Relaxed crystal structures

NaCrO(AsO4) (C2/c), relaxed in r2SCAN:
{"group": "C2/c", "cell": {"a": 6.615, "b": 8.68, "c": 6.913, "beta": 113.99}, "sites": [["Na", "4e", 0, 0.3265, 0.25], ["Cr", "4a", 0, 0, 0], ["As", "4e", 0, 0.684, 0.25], ["O", "4e", 0, 0.0523, 0.25], ["O", "8f", 0.1065, 0.2089, 0.609], ["O", "8f", 0.1911, 0.4351, 0.921]]}

NaSr2IrO6 (P21/c), relaxed in r2SCAN:
{"group": "P2_1/c", "cell": {"a": 5.693, "b": 5.858, "c": 9.844, "beta": 125.16}, "sites": [["Na", "2a", 0, 0, 0], ["Sr", "4e", 0.2361, 0.0534, 0.7479], ["Ir", "2d", 0.5, 0, 0.5], ["O", "4e", 0.1883, 0.184, 0.4596], ["O", "4e", 0.2792, 0.7331, 0.4564], ["O", "4e", 0.3508, 0.0223, 0.2725]]}

K2NaFeO3 (C2/m), relaxed in r2SCAN:
{"group": "C2/m", "cell": {"a": 6.186, "b": 10.458, "c": 7.157, "beta": 103.22}, "sites": [["K", "4g", 0, 0.2945, 0], ["K", "4i", 0.6425, 0, 0.3607], ["Na", "4h", 0, 0.2285, 0.5], ["Fe", "4i", 0.1216, 0, 0.1776], ["O", "4i", 0.195, 0, 0.9304], ["O", "8j", 0.2331, 0.1453, 0.3129]]}

K2NaFeO3 (P-1), relaxed in r2SCAN:
{"group": "P-1", "cell": {"a": 6.138, "b": 5.928, "c": 7.215, "alpha": 95.6, "beta": 99.93, "gamma": 118.29}, "sites": [["K", "2i", 0.7236, 0.2945, 0.0613], ["K", "2i", 0.604, 0.6975, 0.343], ["Na", "2i", 0.7881, 0.2522, 0.5182], ["Fe", "2i", 0.1343, 0.0994, 0.1826], ["O", "2i", 0.1815, 0.2193, 0.9454], ["O", "2i", 0.0939, 0.3238, 0.3528], ["O", "2i", 0.3976, 0.0447, 0.2887]]}

Na2OsO5 (Cc), relaxed in r2SCAN:
{"group": "Cc", "cell": {"a": 11.593, "b": 5.406, "c": 7.939, "beta": 116.08}, "sites": [["Na", "4a", 0, 0.0062, 0], ["Na", "4a", 0.2219, 0.4691, 0.4804], ["Os", "4a", 0.3652, 0.0361, 0.2038], ["O", "4a", 0.0199, 0.3833, 0.8845], ["O", "4a", 0.2103, 0.1055, 0.6186], ["O", "4a", 0.3012, 0.289, 0.2839], ["O", "4a", 0.3644, 0.1723, 0.0036], ["O", "4a", 0.4293, 0.2663, 0.7031]]}

Na2OsO5 (P21/c), relaxed in r2SCAN:
{"group": "P2_1/c", "cell": {"a": 6.327, "b": 12.442, "c": 5.656, "beta": 114}, "sites": [["Na", "4e", 0.1117, 0.8897, 0.0658], ["Na", "4e", 0.466, 0.8682, 0.7688], ["Os", "4e", 0.7811, 0.8652, 0.3826], ["O", "4e", 0.8115, 0.7705, 0.0153], ["O", "4e", 0.7561, 0.9708, 1.1566], ["O", "4e", 0.7614, 0.9365, 0.6366], ["O", "4e", 0.0847, 0.8603, 0.4681], ["O", "4e", 0.4832, 0.8297, 0.1906]]}

Na2OsO5 (C2/c), no spin, relaxed in r2SCAN:
{"group": "C2/c", "cell": {"a": 6.009, "b": 14.293, "c": 5.704, "beta": 108.38}, "sites": [["Na", "4e", 0.5, 0.2061, 0.25], ["Na", "4e", 0.5, 0.0383, 0.75], ["Os", "4e", 0, 0.0979, 0.25], ["O", "4a", 0, 0, 0], ["O", "8f", 0.025, 0.1825, 0.0359], ["O", "8f", 0.3145, 0.082, 0.369]]}
